Relaxed structures: Al0.5625Ga0.4375As/GaP on GaAs0.5P0.5(001)

Each layer is strained to the substrate's lattice, and an alloy is one quasirandom cell.

Bulk Al0.5625Ga0.4375As, strained in its (001) plane (9 Al, 16 As and 7 Ga atoms), relaxed in r2SCAN+rVV10:
32
Lattice="7.839 0 0 0 7.839 0 0 0 11.5319" pbc="T T T"
Al 0 3.921 0.719
Ga 3.921 3.922 0.724
Al -0.001 7.838 0.724
Al 3.921 7.838 0.727
As 1.96 0.001 2.165
As 5.88 0 2.168
As 1.957 3.918 2.16
As 5.883 3.919 2.163
Al 1.962 1.962 3.605
Ga 5.878 1.963 3.608
Ga 1.961 5.875 3.603
Ga 5.877 5.875 3.605
As 0.002 1.958 5.045
As 3.918 1.957 5.047
As 0 5.882 5.042
As 3.919 5.883 5.044
Al 3.921 0 6.488
Al 7.838 0 6.488
Ga 3.921 3.922 6.481
Ga 7.837 3.922 6.481
As 1.961 0.001 7.926
As 5.878 0.001 7.929
As 1.96 3.919 7.923
As 5.879 3.917 7.925
Al 1.96 1.961 9.368
Al 5.88 1.959 9.372
Al 1.959 5.879 9.364
Ga 5.878 5.876 9.368
As 0.001 1.96 10.813
As 3.919 1.958 10.814
As 0.002 5.879 10.81
As 3.917 5.882 10.811

A superlattice of the two layers (13 Al, 24 As, 35 Ga and 24 P atoms), relaxed in r2SCAN:
96
Lattice="7.839 0 0 0 7.839 0 0 0 33.3088" pbc="T T T"
Al 0.001 3.921 0.723
Ga 3.921 3.921 0.731
Al 0.001 7.838 0.731
Al 3.919 7.838 0.734
As 1.96 0.003 2.169
As 5.879 0 2.169
As 1.956 3.915 2.165
As 5.884 3.919 2.165
Al 1.962 1.962 3.607
Ga 5.877 1.962 3.609
Ga 1.961 5.874 3.602
Ga 5.877 5.875 3.605
As 0.002 1.958 5.046
As 3.917 1.956 5.048
As 0 5.883 5.043
As 3.919 5.884 5.045
Al 3.921 0 6.49
Al 7.837 0 6.49
Ga 3.921 3.922 6.481
Ga 7.837 3.923 6.48
As 1.961 0.001 7.927
As 5.879 0.001 7.93
As 1.959 3.919 7.924
As 5.879 3.915 7.926
Al 1.96 1.961 9.368
Al 5.88 1.959 9.373
Al 1.959 5.878 9.364
Ga 5.878 5.875 9.368
As 0.001 1.96 10.812
As 3.919 1.957 10.812
As 0.003 5.879 10.81
As 3.916 5.883 10.81
Al 0 3.921 12.249
Al 3.921 -0.001 12.258
Ga 3.922 3.922 12.255
Al 7.838 7.838 12.254
As 1.96 0 13.693
As 5.88 0 13.696
As 1.957 3.917 13.692
As 5.883 3.919 13.695
Al 1.962 1.959 15.132
Ga 5.877 1.961 15.14
Ga 1.961 5.877 15.134
Ga 5.877 5.878 15.136
As 0.004 1.961 16.569
As 3.915 1.96 16.572
As 0 5.878 16.569
As 3.919 5.879 16.571
Ga 3.921 0 18.008
Ga 7.838 0 18.006
Ga 3.921 3.919 18.008
Ga 7.838 3.919 18.008
P 1.959 0 19.342
P 1.96 3.92 19.343
P 5.879 3.921 19.344
P 5.88 7.838 19.343
Ga 1.96 1.96 20.68
Ga 5.879 1.96 20.68
Ga 1.96 5.879 20.681
Ga 5.879 5.879 20.682
P 0 1.96 22.015
P 3.919 1.96 22.015
P 0 5.879 22.016
P 3.919 5.88 22.016
Ga 0 0 23.35
Ga 3.919 0 23.35
Ga 0 3.92 23.35
Ga 3.919 3.92 23.35
P 1.96 0 24.685
P 5.879 0 24.685
P 1.96 3.92 24.685
P 5.879 3.92 24.685
Ga 1.96 1.96 26.019
Ga 5.879 1.96 26.019
Ga 1.96 5.879 26.019
Ga 5.879 5.879 26.019
P 0 1.96 27.354
P 3.919 1.96 27.353
P 0 5.88 27.354
P 3.919 5.879 27.353
Ga 0 0 28.688
Ga 3.919 0 28.686
Ga 0 3.92 28.688
Ga 3.919 3.92 28.687
P 1.961 0 30.023
P 5.878 0 30.022
P 1.96 3.92 30.022
P 5.879 3.919 30.021
Ga 1.961 1.961 31.359
Ga 5.878 1.961 31.358
Ga 1.961 5.878 31.359
Ga 5.878 5.878 31.357
P 0 1.958 32.701
P 3.92 1.96 32.702
P 3.921 5.88 32.701
P 7.838 5.881 32.699
